Relaxed point defects in LiICl2O2 (Cmcm)

Each is one defect in a periodic cell, named by the atoms that it adds and removes. Nearby atoms may have rearranged, and its site needn't be the most stable one. Unless it was free, the lattice is the bulk crystal's, which may come from another functional.

One O vacancy (Cl16I8Li8O15, charge +2), loosely relaxed in r2SCAN:
47
Lattice="0 6.9507 -7.5813 0 6.9507 7.5813 8.494 6.9507 0" pbc="T T T"
Cl 2.119 9.963 -5.921
Cl 6.83 13.516 -5.684
O 4.24 12.288 -4.297
O 8.462 16.204 -3.961
Li 4.528 10.327 -3.836
Li 8.478 13.89 -3.752
O 0.012 4.98 -3.365
O 4.281 8.378 -3.358
I 0.011 3.936 -1.909
Cl 2.582 3.965 -1.926
Cl 1.681 7.396 -1.889
I 4.254 7.372 -1.876
Cl 2.46 10.789 -1.948
Cl 5.937 10.877 -1.943
I 4.216 14.316 -1.87
Cl 6.78 14.313 -1.862
Cl 6.847 7.37 -1.818
I 0.001 10.513 -1.706
O 4.253 8.473 -0.471
O 8.492 11.935 -0.468
O 4.212 15.421 -0.467
O 8.468 18.681 -0.415
Li 4.197 10.461 -0.112
Li 8.478 20.545 -0.101
Li 0.006 6.967 0.043
O 4.235 5.468 0.435
O 0.02 9.054 0.373
O 4.279 12.416 0.431
Cl 6.351 9.95 1.623
Cl 2.546 9.97 1.799
Cl 5.964 16.919 1.773
I 4.254 6.474 1.911
I 0.009 10.102 1.865
I 4.238 13.423 1.905
Cl 1.671 13.525 1.877
Cl 1.626 6.508 1.984
Cl 6.876 13.453 1.997
I 8.47 10.711 2.576
O 4.237 12.294 3.283
O 8.492 15.987 3.287
Li 3.975 10.328 3.76
Li 8.487 14.108 3.857
O 4.203 8.369 4.227
O 0.01 4.784 4.29
Cl 6.03 10.766 5.597
Cl 1.614 7.4 5.761
Li 4.321 10.466 7.458

One Cl vacancy (Cl15I8Li8O16, charge +1), loosely relaxed in r2SCAN:
47
Lattice="0 6.9507 -7.5813 0 6.9507 7.5813 8.494 6.9507 0" pbc="T T T"
Cl 2.489 10.23 -5.681
Cl 6.919 13.382 -5.676
O 0.008 8.933 -4.255
O 4.198 12.59 -4.289
Li 4.245 10.417 -3.779
Li 0.216 6.958 -3.703
O 0.053 4.945 -3.324
O 4.236 8.405 -3.345
Cl 6.804 14.343 -1.968
I 0.02 3.895 -1.877
Cl 2.583 3.931 -1.854
I 4.222 7.37 -1.886
I 0.025 10.835 -1.92
Cl 2.585 10.882 -1.935
Cl 5.954 10.876 -1.926
I 4.235 14.313 -1.907
Cl 1.686 7.406 -1.808
Cl 6.802 7.389 -1.808
O 4.261 8.444 -0.458
O 0.043 11.889 -0.474
O 4.221 15.358 -0.456
O 8.491 11.905 -0.432
Li 0.232 13.91 -0.104
Li 8.18 13.857 -0.079
Li 4.24 10.431 -0.018
O 0.021 1.983 0.455
O 4.223 5.63 0.478
O 4.234 12.413 0.455
O 8.475 15.775 0.474
I 4.55 6.672 1.885
Cl 2.539 9.837 1.909
Cl 5.877 9.887 1.883
I 8.453 9.996 1.89
Cl 6.816 13.371 1.903
Cl 1.688 13.478 1.885
I 4.233 13.469 1.891
I 8.492 16.861 1.891
Cl 5.893 16.954 1.881
O 4.22 12.414 3.331
O 8.451 15.792 3.323
Li 4.245 10.433 3.801
Li 8.175 13.866 3.877
O 0.003 4.949 4.218
O 4.281 8.447 4.249
Cl 1.688 7.406 5.565
Cl 5.953 10.876 5.689
Li 4.249 10.427 7.562

One Cl vacancy (Cl15I8Li8O16, charge -1), loosely relaxed in r2SCAN:
47
Lattice="0 6.9507 -7.5813 0 6.9507 7.5813 8.494 6.9507 0" pbc="T T T"
Li 8.437 13.817 -7.529
Cl 2.48 10.34 -5.677
Cl 7.233 13.162 -5.691
O 0.026 8.958 -4.263
O 4.208 12.696 -4.171
Li 4.294 10.791 -3.904
Li 8.436 13.82 -3.855
O 0.136 4.848 -3.314
O 4.211 8.304 -3.284
Cl 2.671 10.882 -1.965
I 4.179 14.247 -2.004
Cl 6.767 14.211 -2.014
I 0.112 3.809 -1.864
Cl 1.554 7.392 -1.85
Cl 6.047 10.715 -1.94
I 0.108 10.76 -1.933
Cl 2.675 3.924 -1.832
I 4.158 7.308 -1.795
Cl 6.75 7.264 -1.768
O 4.123 8.502 -0.468
O 0.131 11.805 -0.486
O 4.212 15.242 -0.512
O 0.052 4.901 -0.445
Li 8.276 13.874 -0.126
Li 4.282 10.44 -0.037
Li 4.269 3.84 0.115
O 4.167 5.74 0.38
O 0.04 2.006 0.459
O 4.384 12.377 0.468
O 8.436 15.839 0.482
I 3.859 6.818 1.898
Cl 5.896 9.844 1.882
I 8.422 10.029 1.888
Cl 2.428 10.144 1.904
Cl 7.073 13.288 1.893
I 4.402 13.47 1.885
Cl 1.967 13.688 1.881
Cl 5.776 16.797 1.883
I 8.36 16.941 1.894
O 4.378 12.382 3.307
O 8.42 15.845 3.312
Li 4.3 10.44 3.822
Li 8.261 13.88 3.918
O 0.044 4.898 4.228
O 4.153 8.5 4.261
Cl 1.567 7.385 5.609
Cl 6.044 10.72 5.728

One Li vacancy (Cl16I8Li7O16, charge -1), loosely relaxed in r2SCAN:
47
Lattice="0 6.9507 -7.5813 0 6.9507 7.5813 8.494 6.9507 0" pbc="T T T"
Cl 2.59 10.043 -5.663
Cl 6.776 13.534 -5.745
O 8.491 15.919 -4.313
O 4.274 12.439 -4.24
Li 0.005 6.962 -3.814
Li 4.237 10.426 -3.789
O 0.004 4.927 -3.357
O 4.286 8.412 -3.346
I 0 3.901 -1.891
Cl 2.561 3.89 -1.885
Cl 1.67 7.38 -1.939
I 4.295 7.354 -1.902
I 0 10.761 -1.89
Cl 2.584 10.807 -1.901
Cl 5.933 10.839 -1.899
I 4.196 14.301 -1.905
Cl 6.819 14.334 -1.92
Cl 6.774 7.311 -1.814
O 4.236 8.414 -0.462
O 8.491 11.954 -0.491
O 4.245 15.369 -0.469
O 8.476 18.673 -0.399
Li 0.002 6.954 -0.005
Li 4.251 10.423 -0.002
Li 4.249 17.375 -0.002
O 0.02 2.192 0.388
O 4.253 5.479 0.461
O 0.006 8.906 0.486
O 4.259 12.433 0.46
Cl 1.72 13.536 1.805
I 0.004 3.153 1.884
Cl 1.681 6.52 1.909
I 4.302 6.548 1.896
I -0.001 10.01 1.888
Cl 2.563 10.01 1.898
Cl 5.913 10.041 1.897
I 4.201 13.501 1.893
Cl 6.824 13.471 1.928
Cl 5.935 16.959 1.883
O 4.211 12.442 3.339
O 8.492 15.917 3.345
Li 0.001 6.93 3.802
Li 4.263 10.428 3.786
O 4.223 8.415 4.235
O 0.005 4.922 4.294
Cl 1.719 7.315 5.735
Cl 5.906 10.807 5.659

One I vacancy (Cl16I7Li8O16, charge -5), loosely relaxed in r2SCAN:
47
Lattice="0 6.9507 -7.5813 0 6.9507 7.5813 8.494 6.9507 0" pbc="T T T"
Cl 1.609 6.708 -5.694
Cl 2.816 9.903 -5.683
Cl 6.889 13.657 -5.678
O 4.365 12.511 -4.27
Li 4.113 10.391 -3.793
Li 8.487 14.073 -3.524
O 0.013 5.01 -3.352
O 4.175 8.291 -3.327
O 8.475 16.204 -3.211
I -0.001 10.683 -1.963
I 4.246 7.207 -1.897
Cl 2.744 10.856 -1.852
Cl 5.75 10.855 -1.936
I 4.246 14.153 -1.898
I 0 3.728 -1.826
Cl 1.759 7.3 -1.744
Cl 6.732 14.244 -1.723
O 0.026 2.307 -0.57
O 0.005 5.006 -0.559
O 4.312 8.29 -0.466
O 4.162 15.237 -0.469
O 8.486 18.93 -0.456
Li 4.105 3.436 0.002
Li 4.38 10.39 0.003
Li 0.003 6.845 0.097
O 4.374 5.562 0.485
O 0.014 8.889 0.533
O 4.131 12.51 0.48
Cl 1.761 6.494 1.89
I 4.354 6.663 1.898
Cl 5.682 9.902 1.889
Cl 2.542 10.037 1.909
I 0.003 10.054 1.904
Cl 6.737 13.445 1.898
I 4.141 13.615 1.891
Cl 5.958 16.986 1.893
O 4.126 12.516 3.306
O 8.489 15.835 3.27
Li 0 6.837 3.694
Li 4.39 10.387 3.786
O -0.001 4.999 4.34
O 4.327 8.285 4.252
Cl 1.76 7.291 5.509
Cl 6.734 14.255 5.531
Cl 2.739 10.846 5.635
Cl 5.749 10.85 5.734
Li 0.01 7.134 7.314

One interstitial O atom (Cl16I8Li8O17, charge -2), loosely relaxed in r2SCAN:
49
Lattice="0 6.9507 -7.5813 0 6.9507 7.5813 8.494 6.9507 0" pbc="T T T"
Cl 6.829 13.353 -5.787
Cl 2.896 9.672 -5.695
Cl 5.971 10.163 -5.664
O 8.334 16.223 -4.385
O 4.225 12.392 -4.292
Li 8.39 14.315 -4.072
Li 4.203 10.338 -3.863
O 4.292 8.304 -3.364
O 8.453 11.839 -3.447
Cl 1.612 7.342 -2.133
I 0.016 3.88 -1.975
I 4.201 7.183 -1.969
I 0.008 10.821 -2.028
Cl 6.741 14.236 -2.007
Cl 6.773 7.277 -1.865
Cl 2.538 10.779 -1.945
Cl 5.915 10.756 -1.832
I 4.18 14.189 -1.839
O 0.069 5.073 -0.651
O 4.116 8.185 -0.508
O 8.447 18.747 -0.534
O 4.275 15.266 -0.413
Li 0.049 7.023 -0.095
Li 8.414 7.332 0.103
Li 4.292 17.256 0.068
O 4.221 5.341 0.409
O 8.421 9.237 0.363
O 8.423 15.905 0.429
O 4.334 12.498 0.51
Li 5.542 10.956 0.565
O 7.062 11.275 1.628
I 0.105 3.44 1.773
Cl 1.586 6.538 1.833
I 4.249 6.463 1.811
Cl 2.45 9.991 1.755
I 0.026 10.081 1.831
Cl 1.522 13.393 1.807
I 4.147 13.594 1.926
Cl 5.291 9.218 1.991
Cl 6.574 13.991 2.003
O 0.019 9.018 3.293
O 4.177 12.428 3.288
Li 4.225 10.334 3.697
Li 0.037 7.037 3.789
O 0.017 5.07 4.23
O 4.062 8.309 4.335
Cl 2.586 10.796 5.63
Cl 5.881 10.772 5.561
Cl 1.602 7.325 5.819

One interstitial Cl atom (Cl17I8Li8O16, charge +1), loosely relaxed in r2SCAN:
49
Lattice="0 6.9507 -7.5813 0 6.9507 7.5813 8.494 6.9507 0" pbc="T T T"
Cl 7.033 13.408 -5.703
Cl 2.541 10.075 -5.646
O 8.484 15.896 -4.235
O 4.515 12.472 -4.14
Li 4.318 10.429 -3.782
Li 8.463 13.874 -3.762
O 4.401 8.385 -3.421
O 8.479 11.891 -3.324
Cl 1.73 7.498 -2.098
I 4.452 7.364 -1.956
Cl 6.738 14.337 -2.006
Cl 5.926 10.797 -1.918
I 8.461 10.813 -1.896
I 0.011 10.869 -1.895
Cl 2.592 10.894 -1.931
I 4.173 14.317 -1.909
Cl 2.548 3.987 -1.83
Cl 6.903 7.387 -1.845
O 4.334 8.452 -0.556
O 8.351 11.866 -0.459
O 0.036 11.95 -0.473
O 4.195 15.38 -0.478
Li 4.245 3.481 0.005
Li 4.233 10.459 -0.007
Li 0.275 13.923 -0.02
Li 7.888 13.895 -0.031
Cl 1.778 6.951 0.172
O 8.308 15.988 0.4
O 0.033 1.985 0.473
O 4.251 12.442 0.472
O 4.417 5.503 0.583
Cl 2.467 10.01 1.841
Cl 5.893 9.901 1.887
I 8.476 10.004 1.905
Cl 1.705 13.503 1.937
I 4.23 13.497 1.912
Cl 5.846 16.924 1.898
I 8.395 17.001 1.871
I 4.614 6.563 1.996
Cl 6.809 13.383 1.973
Cl 1.836 6.488 2.296
O 8.415 15.896 3.275
O 4.226 12.434 3.351
Li 4.164 10.428 3.795
Li 8.316 13.942 3.791
O 0.006 4.972 4.24
O 4.202 8.416 4.221
Cl 1.633 7.451 5.609
Cl 5.939 10.882 5.687

One interstitial Cl atom (Cl17I8Li8O16, charge -1), loosely relaxed in r2SCAN:
49
Lattice="0 6.9507 -7.5813 0 6.9507 7.5813 8.494 6.9507 0" pbc="T T T"
Cl 3.004 9.616 -5.684
Cl 6.018 10.403 -5.73
Cl 6.806 13.478 -5.706
O 0.034 9.113 -4.313
O 4.223 12.413 -4.26
Li 8.454 13.993 -3.877
Li 4.37 10.396 -3.811
O 0.023 4.935 -3.436
O 4.268 8.358 -3.347
I 0.079 3.889 -1.986
Cl 1.633 7.394 -2.019
I 4.218 7.266 -1.936
Cl 6.781 7.277 -1.874
I 0.058 10.84 -1.896
Cl 2.648 10.833 -1.856
Cl 5.997 10.769 -1.869
I 4.221 14.201 -1.856
Cl 6.784 14.218 -1.915
O 0.165 5.027 -0.627
O 4.171 8.322 -0.506
O 4.264 15.292 -0.442
O 8.491 18.831 -0.445
Li 0.08 7.014 -0.028
Li 8.464 7.046 0.026
Li 4.365 17.34 -0.014
Li 4.335 10.335 0.091
O 0.099 2.155 0.443
O 4.226 5.469 0.431
O 8.44 15.972 0.44
O 4.274 12.424 0.502
Cl 7.075 11.616 1.764
I 0.416 3.215 1.86
Cl 1.567 6.478 1.877
I 4.259 6.538 1.879
Cl 5.378 9.312 1.92
Cl 2.484 9.924 1.871
I 0.038 10.125 1.859
Cl 1.445 13.304 1.853
I 4.064 13.517 1.908
Cl 6.35 14.333 2.014
O 4.191 12.419 3.319
O 8.444 16.004 3.306
Li 4.274 10.336 3.694
Li 0.06 7.017 3.774
O 0.127 5.018 4.312
O 4.185 8.306 4.296
Cl 2.667 10.812 5.608
Cl 5.987 10.762 5.593
Cl 1.632 7.379 5.752

O in place of one Cl atom (Cl15I8Li8O17, charge -1), loosely relaxed in r2SCAN:
48
Lattice="0 6.9507 -7.5813 0 6.9507 7.5813 8.494 6.9507 0" pbc="T T T"
Cl 2.491 10.033 -5.678
Cl 6.87 13.338 -5.682
O 3.914 12.487 -4.25
O 8.457 15.88 -4.243
Li 8.248 13.861 -3.87
Li 4.162 10.532 -3.822
O 0.018 4.929 -3.31
O 4.216 8.432 -3.338
I 0.02 3.862 -1.878
Cl 2.57 3.873 -1.927
Cl 1.657 7.351 -1.877
I 4.25 7.383 -1.885
Cl 6.771 7.37 -1.935
I 0.024 10.815 -1.918
Cl 5.938 10.856 -1.914
I 4.249 14.326 -1.911
Cl 2.571 10.825 -1.849
Cl 6.772 14.319 -1.843
O 4.213 8.473 -0.473
O 0.009 11.884 -0.489
O 4.203 15.375 -0.458
O 0.046 4.907 -0.426
Li 4.168 3.575 0.034
Li 4.29 10.449 0.007
Li 8.243 6.908 0.083
Li 0.561 6.872 0.338
O 3.929 5.528 0.458
O 0.06 8.948 0.469
O 8.47 8.93 0.452
O 4.365 12.441 0.456
O 1.839 6.646 1.888
I 3.663 6.597 1.89
Cl 5.894 9.92 1.89
I 8.427 9.984 1.894
Cl 2.565 10.098 1.902
Cl 6.971 13.397 1.906
I 4.361 13.505 1.892
Cl 1.856 13.561 1.879
Cl 5.903 16.894 1.887
I 8.474 16.98 1.887
O 0.048 8.949 3.31
O 4.347 12.444 3.333
Li 0.571 6.87 3.433
Li 4.288 10.449 3.783
O 0.064 4.899 4.204
O 4.227 8.475 4.265
Cl 1.656 7.356 5.639
Cl 5.94 10.86 5.682

Cl in place of one O atom (Cl17I8Li8O15, charge +1), loosely relaxed in r2SCAN:
48
Lattice="0 6.9507 -7.5813 0 6.9507 7.5813 8.494 6.9507 0" pbc="T T T"
Cl 6.791 13.537 -5.74
Cl 2.491 10.117 -5.41
O 4.263 12.46 -4.225
O 8.473 15.944 -4.081
Li 0.003 6.949 -3.863
Li 4.41 10.444 -3.769
O 0.002 5.004 -3.491
O 4.32 8.439 -3.338
I 8.492 10.964 -1.999
Cl 2.57 3.945 -1.907
Cl 1.714 7.39 -1.942
I 4.27 7.361 -1.916
Cl 5.922 10.885 -1.91
I 4.204 14.307 -1.906
Cl 6.758 14.336 -1.917
Cl 2.481 10.754 -1.843
I 8.489 17.479 -1.796
O 8.489 12.089 -0.628
O 4.301 8.405 -0.464
O 4.155 15.358 -0.457
O 8.462 18.663 -0.475
Li 8.45 20.519 -0.151
Li 4.188 3.454 -0.001
Li 0.004 7.005 0.004
Li 4.305 10.4 0.005
Cl 0.053 2.12 0.327
O 0.02 9.007 0.408
O 4.215 5.442 0.486
O 4.299 12.387 0.481
Cl 1.719 13.521 1.833
Cl 5.945 16.961 1.843
Cl 1.637 6.522 1.908
I 4.23 6.539 1.894
Cl 2.565 10.005 1.868
I 0.009 10.079 1.861
I 4.269 13.481 1.891
Cl 6.872 13.463 1.918
Cl 5.997 10.09 2.106
I 8.491 10.371 2.37
O 8.492 15.974 3.295
O 4.233 12.453 3.355
Li 8.492 14.025 3.737
Li 4.104 10.443 3.807
O 0.005 4.603 4.194
O 4.174 8.439 4.254
Cl 1.618 7.262 5.628
Cl 6.85 14.215 5.632
Cl 5.992 10.748 5.693

Li in place of one I atom (Cl16I7Li9O16, charge -4), loosely relaxed in r2SCAN:
48
Lattice="0 6.9507 -7.5813 0 6.9507 7.5813 8.494 6.9507 0" pbc="T T T"
Cl 2.503 10.05 -5.664
Cl 1.574 6.699 -5.645
Cl 6.848 13.68 -5.642
O 4.311 12.497 -4.283
Li 4.141 10.417 -3.919
Li 8.472 14.073 -3.557
O 8.474 16.083 -3.576
O 4.341 8.318 -3.32
O 8.492 12.276 -2.978
I 8.465 17.364 -2.279
Cl 2.553 10.728 -1.955
I 4.351 7.263 -1.867
Cl 5.65 10.946 -1.916
I 4.131 14.206 -1.869
Cl 1.871 7.302 -1.74
I 8.456 10.849 -1.726
Cl 6.613 14.291 -1.729
O 4.428 8.362 -0.455
O 4.038 15.304 -0.457
O 0.038 2.55 -0.394
O 8.43 12.011 -0.303
Li 8.475 20.24 -0.051
O 8.461 18.385 -0.036
Li 3.979 3.443 0.076
Li 4.488 10.409 0.112
Li 8.471 13.867 0.085
O 0.006 8.832 0.314
O 4.305 5.603 0.461
O 4.141 12.551 0.471
Li 8.47 10.415 1.222
I 8.49 17.103 1.545
Cl 2.696 9.986 1.739
Cl 5.815 16.997 1.721
Cl 1.74 6.56 1.939
I 4.278 6.665 1.904
Cl 6.015 10.097 1.909
I 4.148 13.62 1.91
Cl 6.684 13.564 1.951
O 8.473 15.932 2.99
O 4.12 12.505 3.307
Li 4.335 10.427 3.654
Li 8.473 14.151 3.682
O 8.47 11.846 4.239
O 4.143 8.307 4.258
Cl 5.854 10.766 5.623
Cl 1.588 7.205 5.676
Cl 2.735 10.894 5.651
Cl 6.904 14.207 5.695

I in place of one Li atom (Cl16I9Li7O16, charge +4), loosely relaxed in r2SCAN:
48
Lattice="0 6.9507 -7.5813 0 6.9507 7.5813 8.494 6.9507 0" pbc="T T T"
Cl 6.867 13.412 -5.766
Cl 2.49 9.911 -5.655
O 4.242 12.465 -4.289
O 8.487 15.952 -4.194
Li 8.489 13.875 -3.86
Li 4.381 10.426 -3.787
O 0.005 5.004 -3.361
O 4.286 8.39 -3.268
Cl 1.57 7.453 -1.967
I 8.481 17.709 -1.973
I 0.003 3.947 -1.922
Cl 2.567 3.955 -1.893
I 3.957 7.336 -1.869
Cl 2.46 10.902 -1.878
Cl 5.922 10.922 -1.906
I 4.549 14.291 -1.884
Cl 6.951 14.427 -1.944
Cl 6.89 7.503 -1.814
O 4.382 15.337 -0.452
O 8.463 18.831 -0.451
O 4.097 8.382 -0.432
O 8.492 11.914 -0.448
Li 4.245 3.473 -0.001
Li 0 6.949 -0.001
Li 4.241 10.424 -0.001
I 0.014 13.901 -0.005
O 0.003 8.935 0.444
O 4.394 12.466 0.428
O 0.037 2.015 0.451
O 4.11 5.511 0.452
Cl 1.606 13.348 1.816
Cl 1.543 6.421 1.94
I 3.938 6.563 1.881
Cl 2.574 9.926 1.905
Cl 6.037 9.945 1.875
I 0.003 9.95 1.92
I 4.532 13.507 1.867
Cl 5.928 16.896 1.892
I 0.012 3.144 1.974
Cl 6.924 13.395 1.965
O 4.208 12.457 3.268
O 8.489 15.843 3.359
Li 4.107 10.422 3.786
Li 0.005 6.968 3.859
O 0.009 4.888 4.186
O 4.252 8.384 4.284
Cl 6.007 10.931 5.656
Cl 1.63 7.44 5.758
